Relaxed structures from a DFT study of Si(nPr)(OMe)3 adsorbed on β-Si3N4(0001) with 6.0 NH2 and 6.0 NH per nm²

They can include metastable forms and reference structures, such as a clean host or a free molecule. Learned potentials proposed many of the starting structures, and made any amorphous part.

A slab (C6H61N69O3Si46), relaxed in r2SCAN+rVV10 with the first 60 atoms held:
185
Lattice="13.1581 0 0 -6.5791 11.3953 0 0 0 33" pbc="T T F"
H 10.907 0.976 5
H 6.859 1.361 5
H 1.971 1.461 5
H 4.328 4.775 5
H 0.28 5.159 5
H 8.55 5.26 5
H -2.251 8.573 5
H 6.859 8.957 5
H 1.971 9.058 5
H 4.546 1.866 5.36
H -0.657 2.727 5.36
H 9.268 3.005 5.359
H -2.033 5.664 5.36
H 5.922 6.525 5.36
H 2.689 6.803 5.359
H 4.546 9.463 5.36
H -0.657 10.323 5.36
H -3.89 10.602 5.359
N 8.772 0 6.197
Si 10.487 0.212 6.197
Si 7.731 1.379 6.197
Si 1.52 2.207 6.197
N -0.203 2.392 6.197
N 4.609 2.426 6.197
N 8.752 2.779 6.197
N 2.193 3.798 6.197
Si 3.908 4.011 6.197
Si 1.152 5.177 6.197
Si 8.099 6.006 6.197
N -1.97 6.225 6.197
N 6.376 6.191 6.197
N 2.173 6.577 6.197
N -4.386 7.597 6.197
Si -2.672 7.809 6.197
Si 7.731 8.975 6.197
Si 1.52 9.804 6.197
N -0.203 9.989 6.197
N 4.609 10.023 6.197
N -4.406 10.375 6.197
N 4.386 0 7.649
N 10.985 1.02 7.649
N 1.97 1.372 7.649
N 6.782 1.406 7.649
Si 5.059 1.591 7.649
Si -1.152 2.42 7.649
Si 9.251 3.586 7.649
N -2.193 3.799 7.649
N 4.406 4.818 7.649
N 0.203 5.205 7.649
N 8.549 5.171 7.649
Si -1.52 5.389 7.649
Si 5.427 6.218 7.649
Si 2.672 7.384 7.649
N 4.386 7.597 7.649
N -2.173 8.617 7.649
N 1.97 8.969 7.649
N 6.782 9.003 7.649
Si 5.059 9.188 7.649
Si -1.152 10.017 7.649
Si -3.908 11.183 7.649
N 8.772 0 9.133
Si 10.493 0.201 9.103
Si 7.738 1.39 9.102
Si 1.505 2.208 9.102
N -0.22 2.391 9.095
N 4.618 2.413 9.094
N 8.76 2.792 9.095
N 2.192 3.799 9.128
Si 3.913 3.998 9.1
Si 1.159 5.189 9.102
Si 8.085 6.006 9.102
N -1.963 6.211 9.095
N 6.36 6.191 9.094
N 2.181 6.591 9.095
N -4.386 7.597 9.132
Si -2.665 7.797 9.102
Si 7.738 8.987 9.102
Si 1.506 9.804 9.103
N -0.219 9.989 9.096
N 4.616 10.01 9.095
N -4.399 10.389 9.095
N 4.385 0 10.649
N 10.99 1.002 10.559
N 1.951 1.377 10.554
N 6.795 1.419 10.557
Si 5.074 1.587 10.555
Si -1.161 2.407 10.559
Si 9.248 3.601 10.557
N 4.411 4.802 10.552
N 0.216 5.219 10.556
N 8.53 5.173 10.557
Si -1.503 5.386 10.556
Si 5.415 6.207 10.555
Si 2.665 7.398 10.559
N -2.17 8.601 10.556
N 1.951 8.972 10.558
N 6.793 9.016 10.556
Si 5.073 9.183 10.556
Si -1.165 10.006 10.556
Si -3.914 11.2 10.557
N -2.191 3.797 10.651
N 4.384 7.597 10.65
N -0.156 2.411 11.944
N 4.563 2.452 11.937
N 8.756 2.723 11.939
N 6.42 6.22 11.937
N -2.027 6.253 11.932
N 2.173 6.52 11.941
N -0.159 10.018 11.939
N 4.559 10.047 11.94
N -4.41 10.323 11.938
Si 10.476 0.226 12.02
Si 7.724 1.362 12.019
Si 1.541 2.205 12.023
Si 3.896 4.027 12.012
Si 1.141 5.157 12.025
Si 8.115 6.008 12.019
Si -2.686 7.826 12.018
Si 7.721 8.961 12.019
Si 1.535 9.805 12.02
N 8.771 -0.001 12.189
N 2.193 3.797 12.175
N 8.768 7.598 12.186
H 4.127 1.818 12.606
H 9.512 2.678 12.621
H -0.487 3.103 12.616
H -2.436 5.619 12.617
H 2.932 6.47 12.621
H 6.081 6.899 12.618
H 4.138 9.413 12.619
H -3.66 10.289 12.626
H -0.501 10.691 12.623
N 10.922 1.124 13.433
N 6.719 1.303 13.429
N 2.117 1.389 13.425
N 4.341 4.921 13.424
N 0.124 5.088 13.41
N 8.671 5.174 13.429
N -2.241 8.725 13.429
N 6.718 8.889 13.427
N 2.094 8.968 13.429
H 11.906 1.328 13.545
H 6.049 2.052 13.536
H 5.326 5.122 13.531
H -0.552 5.826 13.537
H 1.807 0.45 13.619
H 8.358 4.222 13.557
H 1.772 8.019 13.557
H -1.258 8.917 13.557
H 6.051 9.635 13.565
H 10.517 0.767 14.288
H 7.224 1.13 14.287
H 2.226 1.96 14.253
H 3.951 4.502 14.259
H 0.534 4.801 14.288
H 8.598 5.708 14.284
H -2.662 8.381 14.282
H 7.212 8.669 14.28
H 2.021 9.5 14.285
H 4.368 7.845 15.062
H 2.48 6.147 15.246
H 4.324 1.551 15.535
H 0.471 2.094 15.694
H -1.003 3.08 15.667
O 3.079 3.147 15.801
H 5.148 3.07 15.938
C 4.27 2.451 16.149
H 4.812 5.644 16.127
C 4.485 7.763 16.145
C -0.084 2.877 16.218
O 0.664 4.087 16.278
C 2.683 5.983 16.312
H 5.515 8.028 16.394
C 4.138 6.356 16.616
H 3.826 8.501 16.611
Si 2.235 4.23 16.69
H 2.001 6.656 16.847
H 4.268 2.178 17.206
H -0.332 2.529 17.224
H 4.328 6.261 17.692
O 2.522 3.811 18.249
C 1.977 4.542 19.336
H 0.887 4.612 19.263
H 2.39 5.554 19.379
H 2.234 4.021 20.258

A slab (C6H61N69O3Si46), relaxed in r2SCAN+rVV10 with the first 60 atoms held:
185
Lattice="13.1581 0 0 -6.5791 11.3953 0 0 0 33" pbc="T T F"
H 10.907 0.976 5
H 6.859 1.361 5
H 1.971 1.461 5
H 4.328 4.775 5
H 0.28 5.159 5
H 8.55 5.26 5
H -2.251 8.573 5
H 6.859 8.957 5
H 1.971 9.058 5
H 4.546 1.866 5.36
H -0.657 2.727 5.36
H 9.268 3.005 5.359
H -2.033 5.664 5.36
H 5.922 6.525 5.36
H 2.689 6.803 5.359
H 4.546 9.463 5.36
H -0.657 10.323 5.36
H -3.89 10.602 5.359
N 8.772 0 6.197
Si 10.487 0.212 6.197
Si 7.731 1.379 6.197
Si 1.52 2.207 6.197
N -0.203 2.392 6.197
N 4.609 2.426 6.197
N 8.752 2.779 6.197
N 2.193 3.798 6.197
Si 3.908 4.011 6.197
Si 1.152 5.177 6.197
Si 8.099 6.006 6.197
N -1.97 6.225 6.197
N 6.376 6.191 6.197
N 2.173 6.577 6.197
N -4.386 7.597 6.197
Si -2.672 7.809 6.197
Si 7.731 8.975 6.197
Si 1.52 9.804 6.197
N -0.203 9.989 6.197
N 4.609 10.023 6.197
N -4.406 10.375 6.197
N 4.386 0 7.649
N 10.985 1.02 7.649
N 1.97 1.372 7.649
N 6.782 1.406 7.649
Si 5.059 1.591 7.649
Si -1.152 2.42 7.649
Si 9.251 3.586 7.649
N -2.193 3.799 7.649
N 4.406 4.818 7.649
N 0.203 5.205 7.649
N 8.549 5.171 7.649
Si -1.52 5.389 7.649
Si 5.427 6.218 7.649
Si 2.672 7.384 7.649
N 4.386 7.597 7.649
N -2.173 8.617 7.649
N 1.97 8.969 7.649
N 6.782 9.003 7.649
Si 5.059 9.188 7.649
Si -1.152 10.017 7.649
Si -3.908 11.183 7.649
N 8.771 0 9.128
Si 10.492 0.2 9.1
Si 7.737 1.391 9.102
Si 1.506 2.207 9.102
N -0.219 2.393 9.095
N 4.616 2.413 9.094
N 8.76 2.793 9.095
N 2.193 3.798 9.132
Si 3.914 3.999 9.102
Si 1.159 5.189 9.102
Si 8.085 6.006 9.103
N -1.963 6.211 9.095
N 6.36 6.19 9.096
N 2.181 6.59 9.095
N -4.386 7.597 9.133
Si -2.665 7.797 9.102
Si 7.738 8.987 9.102
Si 1.506 9.805 9.102
N -0.22 9.988 9.095
N 4.618 10.01 9.095
N -4.398 10.389 9.096
N 10.99 1.004 10.551
N 1.951 1.375 10.557
N 6.795 1.421 10.555
Si 5.076 1.587 10.556
Si -1.164 2.408 10.555
Si 9.245 3.6 10.558
N 10.964 3.798 10.65
N 4.409 4.803 10.556
N 0.214 5.217 10.556
N 8.53 5.174 10.558
Si -1.505 5.384 10.556
Si 5.414 6.208 10.557
Si 2.665 7.402 10.557
N -2.168 8.599 10.558
N 1.951 8.974 10.555
N 6.795 9.016 10.558
Si 5.074 9.185 10.556
Si -1.161 10.004 10.559
Si -3.91 11.198 10.557
N 4.388 -0.001 10.651
N 4.385 7.598 10.651
N -0.159 2.418 11.938
N 4.552 2.454 11.932
N 8.752 2.723 11.94
N -2.019 6.248 11.939
N 6.421 6.219 11.939
N 2.169 6.524 11.938
N -0.156 10.009 11.943
N 4.563 10.051 11.939
N -4.402 10.319 11.94
Si 10.474 0.229 12.011
Si 7.72 1.361 12.023
Si 1.535 2.209 12.019
Si 3.893 4.027 12.018
Si 1.142 5.162 12.019
Si 8.115 6.006 12.021
Si -2.682 7.822 12.019
Si 7.724 8.958 12.019
Si 1.541 9.803 12.023
N 8.771 0 12.175
N 2.189 3.799 12.186
N -4.386 7.595 12.189
H 4.142 1.82 12.617
H 9.512 2.673 12.618
H -0.499 3.096 12.62
H -2.439 5.614 12.618
H 2.918 6.492 12.628
H 6.079 6.892 12.624
H 4.125 9.417 12.608
H -3.646 10.276 12.622
H -0.489 10.7 12.616
N 10.91 1.129 13.422
N 6.705 1.297 13.412
N 2.093 1.375 13.429
N 4.338 4.925 13.429
N 0.139 5.089 13.426
N 8.675 5.17 13.429
N -2.231 8.718 13.432
N 6.719 8.896 13.428
N 2.118 8.986 13.425
H 6.031 2.039 13.529
H -1.245 8.912 13.541
H 6.043 9.639 13.532
H 1.781 0.423 13.559
H 11.892 1.325 13.556
H 8.355 4.219 13.557
H 5.321 5.118 13.556
H -0.528 5.834 13.567
H 1.804 8.047 13.614
H 10.481 0.749 14.256
H 7.133 1.045 14.293
H 2.028 1.909 14.284
H 3.919 4.579 14.282
H 0.629 4.861 14.28
H 8.607 5.7 14.286
H -2.634 8.359 14.287
H 7.222 8.724 14.287
H 2.209 9.556 14.257
H -2.164 4.035 15.085
H 9.094 2.365 15.267
H -0.828 10.686 15.335
H 5.062 10.73 15.645
H 4.284 9.14 15.727
O 2.997 10.726 15.846
H 0.537 9.676 15.853
C 4.268 10.154 16.13
C -0.108 10.513 16.136
H 11.415 1.831 16.169
C -2.045 3.954 16.168
O 7.219 0.313 16.326
C 9.287 2.204 16.335
H -1.009 4.204 16.412
C 10.746 2.555 16.648
H -2.69 4.704 16.634
Si 8.788 0.474 16.733
H 8.615 2.888 16.867
H -0.646 10.261 17.053
H 4.46 10.126 17.206
H 10.92 2.465 17.724
O 9.088 0.204 18.318
H 2.24 9.525 18.343
C 2.103 10.409 18.976
H 1.05 10.471 19.266
H 2.707 10.289 19.876

A slab (C6H61N69O3Si46), relaxed in r2SCAN+rVV10 with the first 60 atoms held:
185
Lattice="13.1581 0 0 -6.5791 11.3953 0 0 0 33" pbc="T T F"
H 10.907 0.976 5
H 6.859 1.361 5
H 1.971 1.461 5
H 4.328 4.775 5
H 0.28 5.159 5
H 8.55 5.26 5
H -2.251 8.573 5
H 6.859 8.957 5
H 1.971 9.058 5
H 4.546 1.866 5.36
H -0.657 2.727 5.36
H 9.268 3.005 5.359
H -2.033 5.664 5.36
H 5.922 6.525 5.36
H 2.689 6.803 5.359
H 4.546 9.463 5.36
H -0.657 10.323 5.36
H -3.89 10.602 5.359
N 8.772 0 6.197
Si 10.487 0.212 6.197
Si 7.731 1.379 6.197
Si 1.52 2.207 6.197
N -0.203 2.392 6.197
N 4.609 2.426 6.197
N 8.752 2.779 6.197
N 2.193 3.798 6.197
Si 3.908 4.011 6.197
Si 1.152 5.177 6.197
Si 8.099 6.006 6.197
N -1.97 6.225 6.197
N 6.376 6.191 6.197
N 2.173 6.577 6.197
N -4.386 7.597 6.197
Si -2.672 7.809 6.197
Si 7.731 8.975 6.197
Si 1.52 9.804 6.197
N -0.203 9.989 6.197
N 4.609 10.023 6.197
N -4.406 10.375 6.197
N 4.386 0 7.649
N 10.985 1.02 7.649
N 1.97 1.372 7.649
N 6.782 1.406 7.649
Si 5.059 1.591 7.649
Si -1.152 2.42 7.649
Si 9.251 3.586 7.649
N -2.193 3.799 7.649
N 4.406 4.818 7.649
N 0.203 5.205 7.649
N 8.549 5.171 7.649
Si -1.52 5.389 7.649
Si 5.427 6.218 7.649
Si 2.672 7.384 7.649
N 4.386 7.597 7.649
N -2.173 8.617 7.649
N 1.97 8.969 7.649
N 6.782 9.003 7.649
Si 5.059 9.188 7.649
Si -1.152 10.017 7.649
Si -3.908 11.183 7.649
N 8.771 0.001 9.132
Si 10.493 0.201 9.103
Si 7.737 1.39 9.102
Si 1.506 2.208 9.101
N -0.219 2.391 9.095
N 4.617 2.413 9.096
N 8.759 2.792 9.094
N 2.192 3.798 9.132
Si 3.913 3.999 9.103
Si 1.159 5.189 9.103
Si 8.084 6.006 9.102
N -1.963 6.211 9.094
N 6.359 6.19 9.096
N 2.182 6.591 9.095
N -4.386 7.596 9.133
Si -2.665 7.796 9.102
Si 7.738 8.986 9.101
Si 1.506 9.805 9.102
N -0.219 9.988 9.095
N 4.617 10.011 9.095
N -4.398 10.387 9.093
N 4.388 0 10.649
N 10.99 1.003 10.557
N 1.954 1.374 10.553
N 6.794 1.421 10.557
Si 5.074 1.589 10.559
Si -1.162 2.408 10.558
Si 9.246 3.601 10.555
N -2.193 3.797 10.649
N 4.409 4.8 10.558
N 0.216 5.221 10.556
N 8.53 5.173 10.557
Si -1.503 5.384 10.555
Si 5.414 6.206 10.557
Si 2.667 7.4 10.557
N -2.167 8.598 10.557
N 1.954 8.974 10.557
N 6.794 9.017 10.556
Si 5.074 9.186 10.558
Si -1.162 10.005 10.557
Si -3.909 11.196 10.552
N 4.386 7.598 10.65
N -0.157 2.419 11.939
N 4.557 2.453 11.942
N 8.752 2.726 11.939
N -2.027 6.247 11.933
N 6.421 6.219 11.938
N 2.174 6.524 11.937
N -0.157 10.016 11.939
N 4.566 10.053 11.942
N -4.392 10.309 11.932
Si 10.478 0.231 12.022
Si 7.724 1.362 12.019
Si 1.538 2.208 12.015
Si 3.893 4.027 12.024
Si 1.141 5.163 12.024
Si 8.114 6.005 12.018
Si -2.684 7.821 12.018
Si 7.724 8.955 12.016
Si 1.539 9.806 12.02
N 8.773 0.001 12.183
N 2.189 3.799 12.19
N 8.771 7.593 12.187
H 4.135 1.823 12.625
H 9.515 2.674 12.614
H -0.495 3.098 12.621
H -2.441 5.614 12.616
H 2.929 6.482 12.622
H 6.08 6.894 12.621
H 4.144 9.42 12.622
H -3.627 10.25 12.604
H -0.496 10.695 12.621
H 1.804 0.374 13.417
N 10.9 1.138 13.43
N 2.097 1.344 13.407
N 6.721 1.294 13.426
N 4.337 4.935 13.425
N 0.126 5.107 13.411
N 8.668 5.17 13.433
N -2.24 8.721 13.427
N 6.723 8.895 13.425
N 2.1 8.974 13.428
H 8.345 4.218 13.55
H -0.554 5.845 13.522
H 6.055 9.642 13.547
H 11.869 1.347 13.627
H 6.049 2.037 13.55
H 5.317 5.135 13.564
H 1.785 8.024 13.563
H -1.26 8.926 13.557
H 10.412 0.865 14.271
H 7.21 1.089 14.286
H 1.8 1.793 14.264
H 3.892 4.64 14.283
H 0.535 4.848 14.297
H 8.552 5.702 14.285
H -2.666 8.391 14.282
H 7.221 8.694 14.282
H 2.032 9.511 14.282
H -1.987 3.553 14.917
H 4.6 2.578 15.341
H 2.25 3.533 15.425
H -2.154 5.16 15.644
H 5.65 11.067 15.642
H -5.741 11.152 15.592
O -0.158 1.562 15.769
C -1.869 4.126 15.839
C -0.056 0.176 16.061
H 2.784 1.176 16.272
O -0.51 4.122 16.271
C 4.527 2.409 16.419
C 2.12 3.229 16.473
H 10.631 3.713 16.611
H 5.206 1.592 16.674
Si 0.33 2.801 16.709
C 3.089 2.085 16.801
H 4.875 3.313 16.925
H 2.372 4.119 17.063
H 6.558 11.393 17.138
H 3.026 1.849 17.869
O 0.019 2.322 18.246
H -0.154 4.109 19.3
C 0.327 3.129 19.37
H 1.408 3.274 19.471
H -0.039 2.622 20.263

A slab (C6H61N69O3Si46), relaxed in r2SCAN+rVV10 with the first 60 atoms held:
185
Lattice="13.1581 0 0 -6.5791 11.3953 0 0 0 33" pbc="T T F"
H 10.907 0.976 5
H 6.859 1.361 5
H 1.971 1.461 5
H 4.328 4.775 5
H 0.28 5.159 5
H 8.55 5.26 5
H -2.251 8.573 5
H 6.859 8.957 5
H 1.971 9.058 5
H 4.546 1.866 5.36
H -0.657 2.727 5.36
H 9.268 3.005 5.359
H -2.033 5.664 5.36
H 5.922 6.525 5.36
H 2.689 6.803 5.359
H 4.546 9.463 5.36
H -0.657 10.323 5.36
H -3.89 10.602 5.359
N 8.772 0 6.197
Si 10.487 0.212 6.197
Si 7.731 1.379 6.197
Si 1.52 2.207 6.197
N -0.203 2.392 6.197
N 4.609 2.426 6.197
N 8.752 2.779 6.197
N 2.193 3.798 6.197
Si 3.908 4.011 6.197
Si 1.152 5.177 6.197
Si 8.099 6.006 6.197
N -1.97 6.225 6.197
N 6.376 6.191 6.197
N 2.173 6.577 6.197
N -4.386 7.597 6.197
Si -2.672 7.809 6.197
Si 7.731 8.975 6.197
Si 1.52 9.804 6.197
N -0.203 9.989 6.197
N 4.609 10.023 6.197
N -4.406 10.375 6.197
N 4.386 0 7.649
N 10.985 1.02 7.649
N 1.97 1.372 7.649
N 6.782 1.406 7.649
Si 5.059 1.591 7.649
Si -1.152 2.42 7.649
Si 9.251 3.586 7.649
N -2.193 3.799 7.649
N 4.406 4.818 7.649
N 0.203 5.205 7.649
N 8.549 5.171 7.649
Si -1.52 5.389 7.649
Si 5.427 6.218 7.649
Si 2.672 7.384 7.649
N 4.386 7.597 7.649
N -2.173 8.617 7.649
N 1.97 8.969 7.649
N 6.782 9.003 7.649
Si 5.059 9.188 7.649
Si -1.152 10.017 7.649
Si -3.908 11.183 7.649
N 8.772 0 9.133
Si 10.493 0.201 9.102
Si 7.738 1.391 9.102
Si 1.506 2.208 9.102
N -0.219 2.393 9.095
N 4.617 2.413 9.095
N 8.76 2.792 9.095
N 2.193 3.799 9.133
Si 3.914 3.999 9.102
Si 1.158 5.189 9.103
Si 8.085 6.006 9.103
N -1.962 6.211 9.096
N 6.359 6.19 9.095
N 2.18 6.59 9.095
N -4.386 7.597 9.128
Si -2.665 7.797 9.102
Si 7.738 8.986 9.1
Si 1.506 9.805 9.102
N -0.218 9.989 9.095
N 4.616 10.011 9.094
N -4.399 10.389 9.094
N 10.991 1.002 10.558
N 1.953 1.377 10.556
N 6.795 1.418 10.557
Si 5.075 1.584 10.556
Si -1.165 2.41 10.557
Si 9.244 3.603 10.557
N 4.412 4.801 10.558
N 0.216 5.219 10.559
N 8.528 5.175 10.558
Si -1.506 5.388 10.56
Si 5.416 6.209 10.556
Si 2.668 7.4 10.556
N 4.385 7.598 10.648
N -2.166 8.597 10.555
N 1.953 8.973 10.557
N 6.794 9.019 10.553
Si 5.075 9.185 10.555
Si -1.162 10.001 10.557
Si -3.911 11.198 10.554
N -2.192 11.393 10.648
N -2.194 3.8 10.651
N -0.157 2.425 11.938
N 4.56 2.448 11.937
N 8.755 2.72 11.935
N 6.418 6.226 11.939
N -2.015 6.253 11.945
N 2.178 6.523 11.94
N -0.155 10.014 11.937
N 4.564 10.049 11.939
N -4.402 10.324 11.937
Si 10.478 0.226 12.02
Si 7.724 1.36 12.019
Si 1.537 2.211 12.016
Si 3.9 4.023 12.018
Si 1.146 5.162 12.02
Si 8.114 6.009 12.024
Si -2.682 7.827 12.022
Si 7.724 8.96 12.012
Si 1.538 9.804 12.02
N 2.195 3.799 12.187
N -4.387 7.599 12.171
N 2.195 11.393 12.187
H 4.147 1.816 12.622
H 9.507 2.684 12.622
H -0.496 3.103 12.62
H -2.447 5.623 12.621
H 2.934 6.48 12.623
H 6.081 6.903 12.622
H 4.152 9.415 12.624
H -3.632 10.259 12.602
H -0.501 10.68 12.626
N 10.921 1.127 13.43
N 6.723 1.296 13.43
N 2.088 1.369 13.427
N 4.348 4.914 13.433
N 0.144 5.098 13.432
N 8.662 5.171 13.426
N -2.256 8.734 13.422
N 6.738 8.899 13.431
N 2.1 8.972 13.43
H 1.767 0.414 13.523
H 8.344 4.218 13.532
H -0.527 5.846 13.542
H 11.902 1.333 13.556
H 6.062 2.05 13.554
H 5.33 5.123 13.551
H 1.786 8.022 13.564
H -1.285 8.932 13.604
H 6.077 9.652 13.562
H 10.497 0.796 14.285
H 7.232 1.11 14.283
H 1.966 1.889 14.285
H 3.951 4.539 14.284
H 0.655 4.93 14.288
H 8.577 5.683 14.296
H -2.792 8.528 14.257
H 7.297 8.738 14.261
H 2.035 9.509 14.283
H 6.196 7.14 15.248
H -3.576 10.588 15.275
H -2.586 4.948 15.525
H -2.167 6.666 15.486
H 3.897 6.4 15.717
O -4.171 8.701 15.792
H -5.273 10.462 15.783
C -4.256 10.11 15.982
C -2.631 5.879 16.09
H 6.263 5.686 16.217
C 5.978 6.742 16.243
O 9.156 6.171 16.355
C 4.482 6.877 16.505
H 4.193 7.931 16.533
H -2.077 5.763 17.026
Si 8.625 7.59 16.957
H -3.977 10.395 17.001
C 6.818 7.465 17.306
H 6.447 8.493 17.427
H -2.029 8.749 17.449
H 4.207 6.433 17.466
H 6.679 6.993 18.285
O -3.785 8.039 18.34
C -2.44 8.482 18.428
H -1.817 7.699 18.867
H -2.399 9.361 19.074

The free adsorbate (C6H16O3Si), relaxed in r2SCAN+rVV10:
26
C6H16O3Si
Si -0.54 -0.504 -0.234
C 1.748 3.027 -0.573
C 1.396 1.569 -0.307
C -0.072 1.248 -0.605
H 2.798 3.236 -0.359
H 1.559 3.288 -1.616
H 1.141 3.692 0.046
H 2.039 0.924 -0.914
H 1.625 1.323 0.736
H -0.725 1.917 -0.032
H -0.295 1.453 -1.658
C -0.837 -0.114 2.399
O -0.272 -0.873 1.344
H -0.394 0.886 2.449
H -0.636 -0.629 3.338
H -1.921 -0.009 2.281
C -2.795 -1.901 -0.565
O -2.113 -0.656 -0.631
H -3.842 -1.726 -0.814
H -2.373 -2.614 -1.278
H -2.738 -2.333 0.439
C 1.499 -2.264 -0.665
O 0.31 -1.609 -1.075
H 2.378 -1.679 -0.95
H 1.513 -2.424 0.415
H 1.548 -3.23 -1.17
